Relaxed crystal structures

Cu3VO6 (Cmc21), relaxed in r2SCAN+U:
{"group": "Cmc2_1", "cell": {"a": 7.96, "b": 11.886, "c": 5.303}, "sites": [["Cu", "4a", 0, 0.0074, 0], ["Cu", "8b", 0.1803, 0.3931, 0.1279], ["V", "4a", 0, 0.302, 0.5983], ["O", "4a", 0, 0.3379, 0.9227], ["O", "4a", 0, 0.4196, 0.389], ["O", "8b", 0.1576, 0.001, 0.7494], ["O", "8b", 0.1687, 0.2251, 0.5353]]}

CuFeO2 (R-3m), relaxed in r2SCAN+U:
{"group": "R-3m", "cell": {"a": 3.036, "c": 17.236}, "sites": [["Cu", "3a", 0, 0, 0], ["Fe", "3b", 0, 0, 0.5], ["O", "6c", 0, 0, 0.1071]]}

CuFeO2 (R-3m), relaxed in HSE06:
{"group": "R-3m", "cell": {"a": 3.038, "c": 17.177}, "sites": [["Cu", "3a", 0, 0, 0], ["Fe", "3b", 0, 0, 0.5], ["O", "6c", 0, 0, 0.107]]}

Cu5Cr2O10 (P-1), relaxed in r2SCAN+U:
{"group": "P-1", "cell": {"a": 5.253, "b": 5.305, "c": 7.805, "alpha": 89.86, "beta": 98.72, "gamma": 110.26}, "sites": [["Cu", "1a", 0, 0, 0], ["Cu", "2i", 0.2283, 0.1309, 0.6467], ["Cu", "2i", 0.4431, 0.7373, 0.9218], ["Cr", "2i", 0.1373, 0.4545, 0.287], ["O", "2i", 0.1265, 0.1748, 0.4029], ["O", "2i", 0.1721, 0.5072, 0.7382], ["O", "2i", 0.2269, 0.3837, 0.0904], ["O", "2i", 0.3004, 0.0325, 0.8856], ["O", "2i", 0.3815, 0.7315, 0.3665]]}

Cu3SiO4 (I-42m), relaxed in r2SCAN+U:
{"group": "I-42m", "cell": {"a": 4.413, "c": 9.095}, "sites": [["Cu", "2a", 0, 0, 0], ["Cu", "4d", 0, 0.5, 0.25], ["Si", "2b", 0, 0, 0.5], ["O", "8i", 0.2164, 0.2164, 0.3987]]}

Cu3SiO4 (Cmme), relaxed in r2SCAN+U:
{"group": "Cmme", "cell": {"a": 9.503, "b": 11.15, "c": 3.792}, "sites": [["Cu", "4c", 0, 0, 0], ["Cu", "8n", 0.1466, 0.25, 0.2609], ["Si", "4b", 0.25, 0, 0.5], ["O", "16o", 0.1443, 0.0846, 0.2684]]}

GdCuO2 (R-3m), relaxed in r2SCAN+U:
{"group": "R-3m", "cell": {"a": 3.603, "c": 17.132}, "sites": [["Gd", "3a", 0, 0, 0], ["Cu", "3b", 0, 0, 0.5], ["O", "6c", 0, 0, 0.3937]]}
